Relaxed crystal structures

Zr(CN2)2 (P4/nbm), relaxed in r2SCAN+rVV10:
{"group": "P4/nbm", "origin": 2, "cell": {"a": 5.346, "c": 5.586}, "sites": [["Zr", "2a", 0.25, 0.25, 0], ["C", "4h", 0.75, 0.25, 0.2305], ["N", "8m", 0.0889, 0.9111, 0.2144]]}

Zr(CN2)2 (R3c), relaxed in r2SCAN+rVV10:
{"group": "R3c", "cell": {"a": 11.072, "c": 10.91}, "sites": [["Zr", "18b", 0.3628, -0.0032, 0.25], ["C", "18b", 0.139, 0.0446, 0.119], ["N", "18b", 0.2762, 0.1012, 0.1133], ["N", "18b", 0.094, 0.1389, 0.1201], ["C", "18b", 0.1279, 0.0161, 0.3777], ["N", "18b", 0.2587, 0.044, 0.3901], ["N", "18b", 0.1135, 0.1298, 0.3761]]}

Zr(CN2)2 (Pbcn), relaxed in r2SCAN+rVV10:
{"group": "Pbcn", "cell": {"a": 10.799, "b": 4.148, "c": 5.944}, "sites": [["Zr", "4c", 0, 0.2779, 0.25], ["C", "8d", 0.195, 0.8185, 0.1334], ["N", "8d", 0.0822, 0.7101, 0.0881], ["N", "8d", 0.2002, 0.1467, 0.1574]]}

Zr(CN2)2 (C2/c), relaxed in r2SCAN+rVV10:
{"group": "C2/c", "cell": {"a": 11.098, "b": 4.144, "c": 5.86, "beta": 102.28}, "sites": [["Zr", "4e", 0, 0.2706, 0.25], ["C", "8f", 0.1952, 0.8225, 0.2087], ["N", "8f", 0.0821, 0.7129, 0.1251], ["N", "8f", 0.1997, 0.1513, 0.2237]]}

Zr(CN2)2 (Aea2), relaxed in r2SCAN+rVV10:
{"group": "Aea2", "cell": {"a": 10.877, "b": 5.881, "c": 4.119}, "sites": [["Zr", "4a", 0, 0, 0.278], ["C", "8b", 0.195, -0.123, 0.8433], ["N", "8b", 0.0815, -0.1581, 0.7347], ["N", "8b", 0.2002, -0.1036, 0.1736]]}

Zr(CN2)2 (Pbca), relaxed in r2SCAN+rVV10:
{"group": "Pbca", "cell": {"a": 10.893, "b": 4.115, "c": 5.884}, "sites": [["Zr", "4a", 0, 0, 0], ["C", "8c", 0.1949, 0.5747, -0.1188], ["N", "8c", 0.0815, 0.4696, -0.158], ["N", "8c", 0.2008, 0.9044, -0.0979]]}

Zr(CN2)2 (Pnnm), relaxed in r2SCAN+rVV10:
{"group": "Pnnm", "cell": {"a": 9.884, "b": 6.056, "c": 3.41}, "sites": [["Zr", "2a", 0, 0, 0], ["C", "4g", 0.3063, 0.2266, 0], ["N", "4g", 0.1935, 0.1582, 0], ["N", "4g", 0.424, 0.3026, 0]]}

Zr(CN2)2 (Pca21), relaxed in r2SCAN+rVV10:
{"group": "Pca2_1", "cell": {"a": 4.135, "b": 10.848, "c": 5.926}, "sites": [["Zr", "4a", 0.0236, 0.7493, 0], ["C", "4a", 0.5515, 0.946, 0.8793], ["N", "4a", 0.4402, 0.8354, 0.8244], ["N", "4a", 0.8793, 0.9501, 0.9071], ["C", "4a", 0.4262, 0.5558, 0.1138], ["N", "4a", 0.5265, 0.6711, 0.1452], ["N", "4a", 0.097, 0.5487, 0.0959]]}

Zr(CN2)2 (P21/c), relaxed in r2SCAN+rVV10:
{"group": "P2_1/c", "cell": {"a": 3.371, "b": 10.956, "c": 7.77, "beta": 111.32}, "sites": [["Zr", "4e", 0.1269, 0.0646, 0.3023], ["C", "4e", 0.1029, 0.7126, 0.8983], ["C", "4e", 0.4786, 0.1422, 0.8726], ["N", "4e", 0.1961, 0.2291, 0.7784], ["N", "4e", 0.2255, 0.6086, 0.9874], ["N", "4e", 0.2336, 0.6725, 0.4575], ["N", "4e", 0.4982, 0.0308, 0.8122]]}
